Relaxed point defects in Sc2Ge2O7 (C2/m)

Each is one defect in a periodic cell, named by the atoms that it adds and removes. Nearby atoms may have rearranged, and its site needn't be the most stable one. Unless it was free, the lattice is the bulk crystal's, which may come from another functional.

One O vacancy (Ge12O41Sc12, charge -1, atomic moments summing to 0.8 μB), loosely relaxed in HSE06:
65
Lattice="2.1339 0 -9.6075 1.067 -8.6964 -4.8037 -9.8542 -4.3482 0.0274" pbc="T T T"
O -5.304 -11.627 -13.408
O -1.923 -10.184 -13.422
O 0.271 -8.674 -13.057
Ge -2.206 -8.717 -12.489
O -3.948 -8.873 -12.312
Ge -5.514 -8.727 -11.582
Ge 1.331 -8.632 -11.534
O 1.755 -4.338 -10.871
O -1.602 -8.703 -10.847
O -5.826 -10.154 -10.599
O -5.707 -7.275 -10.615
O 0.71 -7.187 -10.564
O -2.485 -5.805 -10.595
Sc -4.498 -11.407 -9.625
Sc -7.654 -7.062 -9.593
Sc -1.162 -7.063 -9.621
Sc -4.425 -5.983 -9.567
Sc 2.066 -5.984 -9.595
Sc -1.09 -1.639 -9.563
O -6.428 -11.587 -8.632
O -3.195 -10.142 -8.599
O -3.103 -7.241 -8.592
O -6.298 -5.858 -8.625
O 0.119 -5.771 -8.573
O 0.238 -2.892 -8.589
O -7.342 -8.708 -8.317
O -0.876 -8.731 -8.323
O -3.986 -4.343 -8.341
Ge -6.918 -4.414 -7.655
Ge -3.342 -8.693 -7.617
Ge -0.074 -4.319 -7.605
O -4.933 -8.549 -6.921
O -1.64 -4.174 -6.875
Ge -6.665 -8.672 -6.686
Ge -0.08 -8.703 -6.743
Ge -3.382 -4.329 -6.698
O -2.406 -8.698 -6.101
O -5.859 -4.372 -6.132
O 0.892 -4.356 -6.122
O -6.821 -10.16 -5.755
O -6.922 -7.188 -5.767
O -0.26 -7.229 -5.792
O -3.577 -5.798 -5.754
O -3.665 -2.861 -5.766
O -0.283 -1.418 -5.78
Sc -8.741 -10.381 -4.785
Sc -2.199 -7.045 -4.752
Sc -5.523 -6 -4.828
Sc 1.019 -2.665 -4.796
Sc -2.223 -1.648 -4.848
Sc -5.499 -11.398 -4.733
O -4.145 -7.249 -3.827
O -0.799 -5.858 -3.813
O -7.463 -5.816 -3.788
O -0.9 -2.886 -3.826
O -8.614 -8.69 -3.458
O -5.315 -4.348 -3.479
Ge -1.056 -4.373 -2.895
Ge -7.643 -4.342 -2.837
O -2.789 -4.497 -2.659
O 0.533 0 -2.399
Ge -4.379 -4.353 -1.964
O -6.844 -4.315 -1.258
O -4.526 -2.904 -0.982
O -1.295 -1.459 -0.948

One O vacancy (Ge12O41Sc12, charge -2), loosely relaxed in HSE06:
65
Lattice="2.1339 0 -9.6075 1.067 -8.6964 -4.8037 -9.8542 -4.3482 0.0274" pbc="T T T"
O -5.341 -11.691 -13.414
O -2.005 -10.257 -13.433
O -0.114 -8.7 -13.054
Ge -2.096 -8.725 -12.528
O -3.902 -8.832 -12.405
Ge 1.262 -8.533 -11.664
Ge -5.442 -8.741 -11.624
O 1.733 -4.345 -10.861
O -1.665 -8.685 -10.812
O -5.691 -7.29 -10.667
O -5.767 -10.15 -10.61
O -2.439 -5.787 -10.6
O 0.67 -7.165 -10.49
Sc -4.426 -11.376 -9.615
Sc -7.629 -7.064 -9.602
Sc -1.167 -7.061 -9.593
Sc -4.42 -5.983 -9.599
Sc 2.041 -5.979 -9.59
Sc -1.163 -1.668 -9.578
O -6.419 -11.596 -8.68
O -6.258 -5.878 -8.702
O -3.169 -10.146 -8.574
O -3.149 -7.257 -8.592
O 0.179 -2.893 -8.582
O 0.103 -5.753 -8.525
O -3.924 -4.358 -8.381
O -7.321 -8.698 -8.331
O -0.868 -8.716 -8.304
Ge -3.368 -8.699 -7.607
Ge -0.146 -4.302 -7.568
Ge -6.85 -4.51 -7.528
O 1.599 -8.693 -7.206
O -4.945 -8.687 -6.872
O -1.687 -4.211 -6.788
Ge -6.698 -8.694 -6.676
Ge -0.079 -8.709 -6.725
Ge -3.493 -4.318 -6.664
O -2.406 -8.705 -6.111
O -5.474 -4.344 -6.138
O 0.903 -4.332 -6.131
O -6.888 -10.195 -5.768
O -6.881 -7.191 -5.774
O -0.271 -7.247 -5.759
O -3.537 -5.868 -5.789
O -3.584 -2.786 -5.759
O -0.248 -1.352 -5.778
Sc -2.166 -1.619 -4.857
Sc -2.235 -7.03 -4.779
Sc -5.487 -6.013 -4.806
Sc 1.024 -2.624 -4.839
Sc -5.556 -11.425 -4.727
Sc -8.747 -10.419 -4.746
O -4.185 -7.175 -3.795
O -0.842 -5.852 -3.81
O -7.453 -5.795 -3.825
O -0.834 -2.847 -3.816
O -8.626 -8.711 -3.453
O -5.316 -4.338 -3.474
Ge -7.644 -4.334 -2.86
Ge -1.024 -4.348 -2.908
O -2.777 -4.353 -2.711
Ge -4.355 -4.344 -1.977
O -6.854 -4.328 -1.281
O -4.554 -2.897 -1.011
O -1.303 -1.447 -0.905

One Ge vacancy (Ge11O42Sc12, charge -2), loosely relaxed in r2SCAN:
65
Lattice="2.1339 0 -9.6075 1.067 -8.6964 -4.8037 -9.8542 -4.3482 0.0274" pbc="T T T"
Sc -3.518 -11.452 -14.264
O -2.206 -10.017 -13.403
O -5.148 -11.242 -13.284
O 0.344 -8.7 -13.172
Ge -2.371 -8.586 -12.377
Ge 1.185 -8.748 -11.625
O -3.92 -8.1 -11.622
Ge -5.655 -8.484 -11.357
O -1.389 -8.729 -10.909
O 1.793 -4.3 -10.879
O 0.934 -7.3 -10.626
O -2.262 -5.732 -10.62
O -5.758 -9.999 -10.478
O -5.949 -7.053 -10.307
Sc -4.169 -6.047 -9.78
Sc -4.433 -11.445 -9.728
Sc -7.709 -10.302 -9.561
Sc -1.033 -7.107 -9.621
Sc -1.252 -1.616 -9.59
Sc 1.92 -2.596 -9.419
O -6.401 -11.616 -8.701
O -2.937 -7.273 -8.706
O -3.052 -10.22 -8.648
O 0.203 -5.861 -8.574
O -0.098 -3.035 -8.626
O -4.042 -4.541 -8.426
O -7.507 -8.661 -8.285
O -0.873 -8.748 -8.303
O -7.719 -5.533 -8.111
Ge -3.249 -8.721 -7.73
Ge -0.198 -4.445 -7.552
O -4.983 -8.532 -7.533
O -7.963 -4.489 -7.162
O -1.78 -4.663 -6.865
Ge -6.559 -8.749 -6.793
Ge -0.01 -8.776 -6.748
Ge -3.615 -4.464 -6.695
O -2.579 -8.678 -6.093
O 0.8 -4.359 -6.082
O -6.806 -10.287 -5.993
O -5.445 -4.396 -6.04
O -3.502 -2.832 -5.924
O -0.232 -1.502 -5.878
O -0.169 -7.328 -5.757
O -3.596 -6.027 -5.822
O -6.739 -7.4 -5.675
Sc -2.19 -1.719 -4.856
Sc -8.722 -7.046 -4.828
Sc -2.143 -7.013 -4.827
Sc -5.464 -5.996 -4.818
Sc -8.64 -10.394 -4.693
O -7.391 -5.827 -3.851
O -0.767 -2.854 -3.877
O -0.766 -5.843 -3.779
O -4.075 -7.169 -3.716
O -8.49 -8.591 -3.377
O -5.33 -4.316 -3.422
Ge -7.59 -4.36 -2.884
Ge -0.987 -4.318 -2.918
O -2.752 -4.244 -2.809
O 0.549 -0.212 -2.54
Ge -4.293 -4.254 -1.994
O -6.904 -4.387 -1.259
O -1.502 -1.56 -1.068
O -4.619 -2.851 -0.993

One Ge vacancy (Ge11O42Sc12), loosely relaxed in r2SCAN:
65
Lattice="2.1339 0 -9.6075 1.067 -8.6964 -4.8037 -9.8542 -4.3482 0.0274" pbc="T T T"
O -5.378 -11.877 -13.66
O -2.047 -10.093 -13.419
O 0.508 -8.669 -13.173
Ge -2.344 -8.663 -12.447
O -3.819 -8.584 -11.541
Ge -5.584 -8.654 -11.445
Ge 0.579 -8.668 -11.44
O -1.244 -8.721 -10.991
O 1.736 -4.314 -10.879
O -5.876 -10.155 -10.578
O 0.806 -7.167 -10.585
O -2.431 -5.825 -10.591
O -5.874 -7.214 -10.467
Sc -4.456 -11.387 -9.636
Sc -4.427 -5.967 -9.575
Sc 2.117 -5.95 -9.56
Sc 2.037 -2.659 -9.577
Sc -1.148 -1.622 -9.602
Sc -1.188 -7.013 -9.498
O -6.49 -5.534 -8.854
O -6.452 -11.595 -8.626
O -3.014 -10.2 -8.563
O -3.11 -7.281 -8.604
O 0.06 -5.736 -8.564
O 0.105 -2.888 -8.556
O -0.782 -8.72 -8.36
O -3.929 -4.368 -8.38
O -7.425 -8.668 -8.305
O -6.971 -4.352 -8.186
Ge -3.351 -8.742 -7.627
Ge -0.209 -4.308 -7.534
O -5.018 -8.943 -7.207
Ge -0.004 -8.723 -6.764
Ge -6.689 -8.745 -6.693
O -1.738 -4.2 -6.714
Ge -3.597 -4.303 -6.635
O -2.513 -8.672 -6.071
O 0.892 -4.377 -6.125
O -5.457 -4.312 -6.017
O -0.277 -7.222 -5.865
O -3.612 -2.677 -5.869
O -6.796 -7.234 -5.797
O -3.533 -5.904 -5.827
O -0.103 -1.432 -5.787
O -6.845 -10.182 -5.662
Sc -5.467 -5.937 -4.855
Sc -5.453 -11.462 -4.783
Sc -8.692 -7.07 -4.76
Sc -2.178 -7 -4.836
Sc 1.063 -6.057 -4.81
Sc -2.217 -1.766 -4.742
O -4.122 -7.223 -3.768
O -7.391 -5.865 -3.782
O -0.788 -5.837 -3.783
O -0.772 -2.903 -3.821
O -8.35 -8.722 -3.479
O -5.371 -4.312 -3.433
Ge -7.577 -4.371 -2.859
Ge -1.116 -4.359 -2.878
O -2.86 -4.332 -2.789
O -9.234 -4.469 -2.281
Ge -4.414 -4.352 -1.949
O -6.754 -4.361 -1.283
O -1.422 -1.496 -1.033
O -4.551 -2.908 -0.944

One Ge vacancy (Ge11O42Sc12, charge +2), loosely relaxed in r2SCAN:
65
Lattice="2.1339 0 -9.6075 1.067 -8.6964 -4.8037 -9.8542 -4.3482 0.0274" pbc="T T T"
O -5.37 -11.815 -13.512
O -2.188 -10.128 -13.354
O 0.447 -8.688 -13.221
Ge -2.412 -8.656 -12.416
Ge 0.566 -8.741 -11.49
O -3.855 -8.199 -11.496
Ge -5.615 -8.551 -11.395
O -1.271 -8.79 -11.002
O 1.746 -4.339 -10.913
O -2.242 -5.802 -10.674
O 0.843 -7.245 -10.634
O -5.813 -10.061 -10.518
O -5.939 -7.118 -10.341
Sc -4.139 -6.13 -9.82
Sc 1.911 -2.752 -9.662
Sc -4.493 -11.35 -9.602
Sc 2.127 -6.006 -9.598
Sc -1.22 -1.628 -9.626
Sc -1.073 -7.086 -9.533
O -3.02 -10.184 -8.661
O -6.476 -11.635 -8.614
O -2.968 -7.294 -8.618
O 0.165 -5.849 -8.571
O 0.052 -2.943 -8.639
O -0.668 -8.808 -8.403
O -4.005 -4.546 -8.439
O -7.586 -8.679 -8.279
O -6.936 -4.374 -8.231
Ge -3.385 -8.752 -7.689
O -5.113 -8.878 -7.565
Ge -0.037 -4.377 -7.606
Ge -0.007 -8.734 -6.766
Ge -3.362 -4.394 -6.8
O -7.226 -4.274 -6.837
O -1.607 -4.312 -6.81
Ge -6.678 -8.801 -6.738
O -2.649 -8.692 -6.094
O 0.914 -4.423 -6.098
O -5.996 -4.337 -6.102
O -0.335 -7.241 -5.868
O -3.714 -2.913 -5.88
O -0.143 -1.532 -5.881
O -6.759 -7.304 -5.806
O -3.672 -5.832 -5.821
O -6.821 -10.247 -5.718
Sc -2.239 -7.025 -4.872
Sc -5.489 -11.529 -4.79
Sc -8.699 -7.095 -4.802
Sc 1.029 -6.069 -4.802
Sc -5.52 -6.027 -4.813
Sc -2.233 -1.855 -4.762
O -0.72 -2.905 -3.86
O -4.15 -7.263 -3.803
O -7.442 -5.871 -3.778
O -0.862 -5.838 -3.812
O -5.287 -4.338 -3.562
O -8.351 -8.724 -3.437
Ge -1.12 -4.345 -2.923
Ge -7.656 -4.399 -2.834
O -2.825 -4.019 -2.771
O -9.189 -4.466 -1.978
Ge -4.399 -4.298 -2.023
O -6.659 -4.438 -1.36
O -4.641 -2.884 -0.978
O -1.479 -1.493 -1.028

One Ge vacancy (Ge11O42Sc12, charge +4), loosely relaxed in r2SCAN:
65
Lattice="2.1339 0 -9.6075 1.067 -8.6964 -4.8037 -9.8542 -4.3482 0.0274" pbc="T T T"
O -6.169 -12.71 -14.099
O -2.049 -10.138 -13.386
O 0.506 -8.644 -13.206
Ge -2.371 -8.702 -12.431
O -3.841 -8.221 -11.597
Ge 0.544 -8.723 -11.466
Ge -5.582 -8.561 -11.405
O -1.266 -8.809 -11
O 1.703 -4.382 -10.861
O -2.271 -5.795 -10.676
O 0.832 -7.247 -10.571
O -5.777 -10.052 -10.496
O -5.91 -7.108 -10.379
Sc -4.168 -6.059 -9.826
Sc 1.957 -2.826 -9.633
Sc -1.093 -1.59 -9.611
Sc -1.092 -7.065 -9.508
Sc 2.115 -6.016 -9.537
Sc -4.462 -11.214 -9.418
O -6.379 -11.584 -8.606
O -2.969 -10.149 -8.596
O -3.082 -7.267 -8.591
O 0.107 -5.784 -8.551
O 0.122 -2.915 -8.593
O -0.775 -8.805 -8.409
O -4.166 -4.395 -8.412
O -6.927 -4.733 -8.312
O -7.421 -8.71 -8.245
Ge -3.366 -8.724 -7.622
Ge -0.124 -4.333 -7.575
O -4.99 -9.255 -7.188
O -8.223 -12.771 -7.119
O -6.996 -3.828 -6.973
Ge -0.054 -8.706 -6.797
Ge -3.433 -4.337 -6.792
O -1.679 -4.198 -6.761
Ge -6.64 -8.863 -6.653
O -2.52 -8.655 -6.083
O 0.885 -4.407 -6.106
O -6.321 -4.273 -6.003
O -0.377 -7.179 -5.927
O -3.853 -2.883 -5.866
O -0.102 -1.514 -5.878
O -6.715 -7.339 -5.76
O -3.769 -5.797 -5.843
O -6.857 -10.276 -5.538
Sc -5.242 -11.437 -4.97
Sc 0.977 -6.028 -4.884
Sc -8.702 -7.067 -4.793
Sc -2.234 -6.976 -4.85
Sc -5.479 -6.121 -4.685
Sc -2.227 -1.882 -4.745
O -4.092 -7.278 -3.774
O -7.437 -5.863 -3.751
O -0.796 -5.861 -3.821
O -0.687 -2.852 -3.816
O -5.288 -4.354 -3.524
O -8.449 -8.744 -3.399
O -2.745 -4.157 -2.98
Ge -7.654 -4.36 -2.858
Ge -0.989 -4.353 -2.932
Ge -4.231 -4.347 -2.087
O -6.798 -4.389 -1.309
O -4.454 -2.935 -1.03
O -1.342 -1.47 -1.018

One Ge vacancy (Ge11O42Sc12, charge -3, atomic moments summing to 0.8 μB), loosely relaxed in r2SCAN:
65
Lattice="2.1339 0 -9.6075 1.067 -8.6964 -4.8037 -9.8542 -4.3482 0.0274" pbc="T T T"
O -2.048 -10.08 -13.466
O -5.118 -11.172 -13.211
O 0.143 -8.683 -13.054
Ge -2.163 -8.626 -12.477
O -6.999 -12.913 -12.183
O -3.885 -8.399 -12.149
Ge -5.501 -8.654 -11.566
Ge 1.189 -8.653 -11.602
O 1.635 -4.352 -10.856
O -1.501 -8.701 -10.84
O -5.879 -7.188 -10.668
O 0.795 -7.24 -10.592
O -2.396 -5.786 -10.592
O -5.768 -10.034 -10.508
Sc -4.459 -11.407 -9.65
Sc -1.2 -7.055 -9.584
Sc 2.089 -5.964 -9.603
Sc -1.169 -1.647 -9.581
Sc -7.703 -7.006 -9.494
Sc -4.638 -5.975 -9.448
O -6.435 -11.611 -8.693
O -3.167 -7.298 -8.669
O -3.041 -10.23 -8.583
O 0.079 -5.791 -8.559
O -6.362 -6.054 -8.488
O 0.071 -2.911 -8.534
O -3.94 -4.354 -8.378
O -7.461 -8.718 -8.321
O -0.932 -8.707 -8.274
Ge -3.3 -8.745 -7.661
Ge -0.201 -4.357 -7.536
O -4.98 -8.919 -7.22
Ge 0.002 -8.731 -6.758
Ge -6.66 -8.77 -6.749
O -1.749 -4.348 -6.735
Ge -3.617 -4.35 -6.647
O -2.513 -8.685 -6.07
O 0.856 -4.349 -6.102
O -5.424 -4.361 -5.968
O -6.915 -10.306 -5.935
O -3.561 -5.975 -5.876
O -3.583 -2.728 -5.868
O -0.187 -7.281 -5.778
O -0.176 -1.407 -5.823
O -6.78 -7.366 -5.693
Sc -8.757 -7.042 -4.791
Sc -2.177 -7.002 -4.836
Sc -5.481 -6.006 -4.828
Sc -2.217 -1.674 -4.834
Sc -5.622 -11.395 -4.659
Sc -8.666 -10.431 -4.67
O -7.409 -5.821 -3.866
O -0.83 -2.855 -3.851
O -4.037 -7.125 -3.758
O -0.818 -5.87 -3.779
O -8.612 -8.669 -3.435
O -5.436 -4.327 -3.351
Ge -7.569 -4.363 -2.86
O -2.838 -4.319 -2.873
Ge -1.058 -4.345 -2.916
O 0.526 -0.157 -2.641
Ge -4.338 -4.339 -1.952
O -7.004 -4.352 -1.184
O -4.533 -2.898 -0.973
O -1.362 -1.463 -0.954

One Ge vacancy (Ge11O42Sc12, charge -1, atomic moments summing to 0.9 μB), loosely relaxed in r2SCAN:
65
Lattice="2.1339 0 -9.6075 1.067 -8.6964 -4.8037 -9.8542 -4.3482 0.0274" pbc="T T T"
O -1.947 -10.125 -13.383
O 0.376 -8.639 -13.111
Ge -2.233 -8.683 -12.408
O -7.011 -11.774 -12.255
O -3.982 -8.619 -12.232
Ge 1.461 -8.352 -11.725
Ge -5.556 -8.586 -11.477
O 1.681 -4.268 -10.858
O -1.525 -8.798 -10.791
O 0.729 -7.174 -10.58
O -2.327 -5.78 -10.582
O -5.822 -7.138 -10.494
O -5.751 -9.984 -10.437
Sc -4.53 -11.49 -9.688
Sc -1.077 -7.128 -9.592
Sc -4.332 -5.91 -9.623
Sc 2.121 -5.946 -9.621
Sc 2.05 -2.729 -9.538
Sc -1.099 -1.616 -9.512
O -6.603 -4.026 -9.206
O -6.499 -5.333 -8.936
O -6.474 -11.687 -8.717
O 0.15 -2.97 -8.557
O -3.252 -10.214 -8.532
O -3.461 -7.394 -8.538
O 0.134 -5.814 -8.532
O -3.97 -4.277 -8.437
O -7.293 -8.725 -8.259
O -0.89 -8.708 -8.276
Ge -3.645 -8.83 -7.5
Ge -0.199 -4.389 -7.525
O -1.771 -4.269 -6.8
O -5.146 -9.409 -6.719
Ge -0.035 -8.719 -6.73
Ge -3.642 -4.34 -6.682
Ge -6.916 -8.946 -6.505
O -2.588 -8.727 -6.075
O -5.53 -4.413 -6.088
O 0.94 -4.389 -6.14
O 0.599 -1.161 -6.065
O -3.592 -5.958 -5.904
O -0.298 -7.258 -5.78
O -3.676 -2.754 -5.849
O -6.739 -7.372 -5.723
O -7.075 -10.362 -5.37
Sc -5.296 -11.349 -4.941
Sc -8.681 -6.972 -4.879
Sc -2.252 -7.027 -4.852
Sc -5.462 -6.016 -4.833
Sc -2.478 -1.719 -4.618
Sc 0.919 -6.378 -4.369
O -0.761 -2.717 -4.01
O -1.029 -5.69 -3.905
O -4.055 -7.198 -3.712
O -7.337 -5.933 -3.726
O -5.22 -4.37 -3.473
O -8.72 -8.703 -3.331
Ge -0.939 -4.185 -2.985
Ge -7.628 -4.418 -2.884
O -2.704 -3.891 -2.769
O -9.301 -4.521 -2.398
Ge -4.236 -4.323 -2.006
O -6.751 -4.308 -1.355
O -4.463 -2.929 -0.937
O -1.363 -1.468 -0.938

One Ge vacancy (Ge11O42Sc12, charge +1, atomic moments summing to 0.9 μB), loosely relaxed in r2SCAN:
65
Lattice="2.1339 0 -9.6075 1.067 -8.6964 -4.8037 -9.8542 -4.3482 0.0274" pbc="T T T"
O -5.398 -11.916 -13.558
O -2.05 -10.083 -13.418
O 0.515 -8.657 -13.178
Ge -2.361 -8.647 -12.456
O -3.822 -8.487 -11.535
Ge 0.559 -8.669 -11.442
Ge -5.583 -8.62 -11.428
O -1.247 -8.725 -11.005
O 1.725 -4.318 -10.872
O -5.862 -10.128 -10.567
O 0.8 -7.167 -10.589
O -2.398 -5.813 -10.603
O -5.88 -7.186 -10.42
Sc -4.461 -11.382 -9.647
Sc -4.329 -5.978 -9.642
Sc 2.114 -5.967 -9.563
Sc 1.996 -2.726 -9.587
Sc -1.135 -1.609 -9.598
Sc -1.16 -7.014 -9.489
O -6.506 -5.487 -8.748
O -6.466 -11.609 -8.635
O -3.006 -10.195 -8.585
O -3.106 -7.293 -8.605
O 0.102 -2.903 -8.563
O 0.075 -5.747 -8.547
O -0.755 -8.729 -8.367
O -3.973 -4.365 -8.41
O -7.421 -8.686 -8.285
O -6.953 -4.349 -8.143
Ge -3.355 -8.755 -7.628
Ge -0.227 -4.316 -7.538
O -5.003 -9.053 -7.16
Ge -0.004 -8.722 -6.761
Ge -6.672 -8.782 -6.679
Ge -3.619 -4.304 -6.663
O -1.766 -4.208 -6.743
O -2.499 -8.667 -6.083
O 0.861 -4.377 -6.114
O -5.507 -4.318 -6.078
O -0.267 -7.222 -5.852
O -3.635 -2.691 -5.875
O -6.79 -7.261 -5.801
O -3.563 -5.892 -5.835
O -0.105 -1.439 -5.806
O -6.87 -10.215 -5.627
Sc -5.478 -5.95 -4.869
Sc -5.373 -11.444 -4.841
Sc -8.7 -7.056 -4.77
Sc -2.192 -6.987 -4.845
Sc 1.02 -6.001 -4.825
Sc -2.218 -1.785 -4.75
O -4.118 -7.216 -3.779
O -7.399 -5.862 -3.787
O -0.793 -5.827 -3.789
O -0.761 -2.889 -3.815
O -8.362 -8.707 -3.46
O -5.354 -4.314 -3.469
Ge -7.599 -4.376 -2.86
Ge -1.107 -4.347 -2.884
O -2.848 -4.313 -2.814
O -9.21 -4.479 -2.167
Ge -4.395 -4.345 -1.984
O -6.727 -4.358 -1.309
O -4.528 -2.903 -0.967
O -1.406 -1.487 -1.006

One Ge vacancy (Ge11O42Sc12, charge +3, atomic moments summing to 0.9 μB), loosely relaxed in r2SCAN:
65
Lattice="2.1339 0 -9.6075 1.067 -8.6964 -4.8037 -9.8542 -4.3482 0.0274" pbc="T T T"
O -2.174 -10.125 -13.368
O -5.438 -11.787 -13.263
O 0.437 -8.672 -13.227
O -6.31 -12.759 -13.113
Ge -2.411 -8.667 -12.418
Ge 0.552 -8.739 -11.494
O -3.85 -8.183 -11.507
Ge -5.609 -8.554 -11.41
O -1.265 -8.797 -11.009
O 1.746 -4.35 -10.916
O -2.219 -5.797 -10.698
O 0.849 -7.249 -10.633
O -5.804 -10.062 -10.527
O -5.924 -7.117 -10.359
Sc -4.121 -6.128 -9.86
Sc 1.921 -2.774 -9.673
Sc 2.122 -6.004 -9.599
Sc -1.186 -1.617 -9.636
Sc -4.475 -11.26 -9.526
Sc -1.056 -7.072 -9.529
O -2.972 -10.154 -8.672
O -6.467 -11.631 -8.626
O -2.982 -7.283 -8.623
O 0.165 -5.831 -8.565
O 0.064 -2.938 -8.643
O -4.064 -4.527 -8.456
O -0.643 -8.803 -8.413
O -7.545 -8.679 -8.272
Ge -3.369 -8.737 -7.685
Ge -0.067 -4.362 -7.608
O -5.074 -9.082 -7.533
Ge 0.009 -8.722 -6.773
O -7.252 -4.713 -6.798
Ge -3.387 -4.388 -6.823
O -1.635 -4.298 -6.803
Ge -6.641 -8.845 -6.736
O -6.157 -4.316 -6.226
O -2.631 -8.672 -6.095
O 0.896 -4.402 -6.107
O -0.331 -7.225 -5.88
O -3.726 -5.833 -5.855
O -3.789 -2.924 -5.893
O -0.14 -1.541 -5.904
O -6.692 -7.363 -5.776
O -6.843 -10.293 -5.704
Sc -5.399 -11.513 -4.853
Sc -2.229 -7.003 -4.884
Sc -8.69 -7.083 -4.811
Sc -5.479 -6.086 -4.75
Sc 1.004 -6.01 -4.838
Sc -2.209 -1.875 -4.775
O -0.69 -2.888 -3.85
O -4.122 -7.26 -3.779
O -7.438 -5.849 -3.802
O -0.863 -5.812 -3.835
O -5.26 -4.329 -3.613
O -8.341 -8.724 -3.454
Ge -1.112 -4.331 -2.925
Ge -7.67 -4.389 -2.843
O -2.817 -3.983 -2.812
Ge -4.38 -4.299 -2.056
O -9.164 -4.409 -1.924
O -6.617 -4.43 -1.404
O -4.612 -2.874 -1.011
O -1.452 -1.478 -1.027

One Ge vacancy (Ge11O42Sc12, charge -4), loosely relaxed in r2SCAN:
65
Lattice="2.1339 0 -9.6075 1.067 -8.6964 -4.8037 -9.8542 -4.3482 0.0274" pbc="T T T"
O -1.97 -10.065 -13.378
O 0.321 -8.655 -13.162
O -4.762 -10.305 -12.968
O -6.981 -11.947 -12.574
Ge -2.137 -8.627 -12.378
Ge 1.521 -8.404 -11.858
O -3.75 -8.126 -11.828
Ge -5.356 -8.906 -11.746
O 1.512 -4.403 -10.891
O -1.378 -8.899 -10.791
O -5.901 -7.411 -10.719
O 0.825 -7.272 -10.638
O -2.004 -5.696 -10.633
O -5.79 -10.09 -10.47
Sc -4.565 -11.532 -9.663
Sc 2.11 -5.975 -9.662
Sc -1.064 -7.153 -9.632
Sc -7.652 -7.126 -9.583
Sc -4.762 -6.069 -9.552
Sc -1.14 -1.648 -9.556
O -6.469 -11.696 -8.677
O -3.328 -10.17 -8.584
O -3.351 -7.348 -8.638
O -6.42 -6.022 -8.624
O -0.061 -3.074 -8.587
O 0.178 -5.937 -8.515
O -4.094 -4.296 -8.394
O -7.387 -8.777 -8.31
O -0.926 -8.739 -8.258
Ge -3.611 -8.734 -7.566
Ge -0.254 -4.495 -7.554
O -5.13 -9.169 -6.797
O -1.836 -4.703 -6.832
Ge -0.041 -8.746 -6.72
Ge -3.72 -4.472 -6.683
Ge -6.928 -8.963 -6.604
O 0.875 -4.368 -6.161
O 0.685 -1.217 -6.211
O -2.555 -8.72 -6.13
O -5.573 -4.482 -5.98
O -7.161 -10.589 -5.893
O -3.724 -6.108 -5.938
O -0.215 -7.28 -5.773
O -3.614 -2.912 -5.794
O -6.775 -7.548 -5.529
Sc -2.194 -7.004 -4.933
Sc -8.699 -6.943 -4.89
Sc -5.543 -11.284 -4.667
Sc -5.493 -6.086 -4.737
Sc -2.53 -1.765 -4.561
Sc -8.784 -10.556 -4.377
O -0.778 -2.704 -4.094
O -1.061 -5.654 -3.932
O -7.362 -5.864 -3.767
O -3.949 -7.162 -3.716
O -8.803 -8.629 -3.389
O -5.263 -4.379 -3.369
Ge -0.952 -4.152 -3.01
Ge -7.643 -4.402 -2.806
O -2.723 -3.652 -2.842
O 0.492 -0.316 -2.555
Ge -4.189 -4.219 -1.97
O -6.953 -4.366 -1.193
O -4.62 -2.859 -0.928
O -1.374 -1.495 -0.924

One Sc vacancy (Ge12O42Sc11, charge -3), loosely relaxed in r2SCAN:
65
Lattice="2.1339 0 -9.6075 1.067 -8.6964 -4.8037 -9.8542 -4.3482 0.0274" pbc="T T T"
O -5.093 -11.509 -13.27
O -1.965 -10.268 -13.303
O 0.239 -8.759 -13.151
Ge -2.293 -8.755 -12.475
O -4.008 -8.691 -12.148
Ge -5.65 -8.745 -11.557
Ge 1 -8.727 -11.565
O -1.487 -8.727 -10.901
O 1.787 -4.37 -10.834
O -2.366 -5.834 -10.673
O -5.823 -10.206 -10.578
O -5.785 -7.29 -10.54
O 0.781 -7.301 -10.544
Sc -4.467 -11.433 -9.602
Sc -1.135 -7.092 -9.602
Sc 2.119 -6.027 -9.604
Sc 2.118 -2.7 -9.612
Sc -1.169 -1.714 -9.646
Sc -4.456 -6.062 -9.518
O -3.26 -10.087 -8.651
O -6.407 -5.72 -8.661
O -6.366 -11.648 -8.62
O -2.971 -7.212 -8.637
O 0.15 -5.82 -8.609
O 0.167 -2.947 -8.645
O -7.426 -8.729 -8.377
O -0.9 -8.784 -8.329
O -3.924 -4.457 -8.309
Ge -3.47 -8.629 -7.672
Ge -6.587 -4.268 -7.651
Ge 0.042 -4.379 -7.591
O -5.114 -8.054 -7.524
O 1.554 -8.725 -7.348
O -8.21 -4.42 -7.037
Ge -0.081 -8.641 -6.751
O -1.51 -4.234 -6.78
Ge -6.686 -8.627 -6.748
Ge -3.261 -4.364 -6.689
O 1.144 -4.292 -6.228
O -2.74 -8.81 -6.083
O -5.75 -4.393 -6.076
O -6.225 -10.121 -6.018
O -0.512 -7.175 -5.955
O -3.555 -5.83 -5.764
O -3.613 -2.895 -5.761
O -0.308 -1.491 -5.806
O -6.802 -7.2 -5.698
Sc -5.524 -11.409 -4.753
Sc -8.769 -7.11 -4.789
Sc -2.176 -7.07 -4.821
Sc -5.467 -6.025 -4.771
Sc -2.237 -1.691 -4.788
O -0.862 -2.884 -3.924
O -4.174 -7.316 -3.838
O -7.41 -5.855 -3.756
O -1.342 -5.893 -3.532
O -5.17 -4.359 -3.468
O -8.803 -8.644 -3.367
Ge -0.992 -4.33 -2.898
Ge -7.651 -4.389 -2.806
O -2.656 -3.77 -2.358
Ge -4.256 -4.321 -1.942
O -6.914 -4.436 -1.208
O -4.668 -2.971 -0.891
O -1.334 -1.395 -0.94
